Relaxed surfaces of YPdAg (Cmcm)

Miller indices refer to the conventional cell with roughly a = 4.6 Å, b = 9.6 Å, c = 5.7 Å. A slab's termination, or an adsorbate's site, needn't be the most stable one. Unless it was free, the lattice is the bulk crystal's, which may come from another functional.

A (130) slab (6 Ag, 6 Pd and 6 Y atoms), relaxed in RPBE:
18
Lattice="5.7748 0 0 0 8.4655 0 0 0 21.4427" pbc="T T F"
Pd 1.444 5.047 7.792
Y 1.444 2.121 8.003
Ag 2.905 7.589 8.135
Ag 5.757 7.589 8.135
Y 4.331 4.621 8.361
Pd 4.331 1.669 8.488
Pd 1.444 0.45 10.346
Y 1.444 5.912 10.512
Ag 0 2.955 10.721
Ag 2.887 2.955 10.721
Y 4.331 8.463 10.931
Pd 4.331 5.46 11.097
Pd 1.444 4.24 12.955
Y 1.444 1.289 13.082
Ag 0.017 6.786 13.308
Ag 2.87 6.786 13.308
Y 4.331 3.789 13.439
Pd 4.331 0.863 13.651

A (130) slab with H added as an adsorbate (6 Ag, 1 H, 6 Pd and 6 Y atoms), relaxed in RPBE with the first 10 atoms held:
19
Lattice="5.7748 0 0 0 8.4655 0 0 0 21.4427" pbc="T T F"
Pd 1.444 5.047 6.542
Y 1.444 2.121 6.753
Ag 2.905 7.589 6.885
Ag 5.757 7.589 6.885
Y 4.331 4.621 7.111
Pd 4.331 1.669 7.238
Pd 1.444 0.45 9.096
Y 1.444 5.912 9.262
Ag 0 2.955 9.471
Ag 2.887 2.955 9.471
Y 4.34 0.008 9.697
Pd 4.339 5.474 9.822
Pd 1.349 4.321 11.654
Y 1.449 1.336 11.881
Ag 2.832 6.797 12.022
Ag 5.743 6.901 12.049
Y 4.223 3.818 12.198
Pd 4.323 0.888 12.505
H 3.183 2.072 13.287

A (130) slab with H added as an adsorbate (6 Ag, 1 H, 6 Pd and 6 Y atoms), relaxed in RPBE with the first 10 atoms held:
19
Lattice="5.7748 0 0 0 8.4655 0 0 0 21.4427" pbc="T T F"
Pd 1.444 5.047 6.542
Y 1.444 2.121 6.753
Ag 2.905 7.589 6.885
Ag 5.757 7.589 6.885
Y 4.331 4.621 7.111
Pd 4.331 1.669 7.238
Pd 1.444 0.45 9.096
Y 1.444 5.912 9.262
Ag 0 2.955 9.471
Ag 2.887 2.955 9.471
Y 4.331 8.443 9.665
Pd 4.331 5.412 9.878
Pd 1.444 4.196 11.77
Y 1.444 1.25 11.862
Ag 0.018 6.758 12.038
Ag 2.87 6.758 12.038
Y 4.331 3.69 12.226
Pd 4.331 0.79 12.379
H 1.444 3.204 13.186
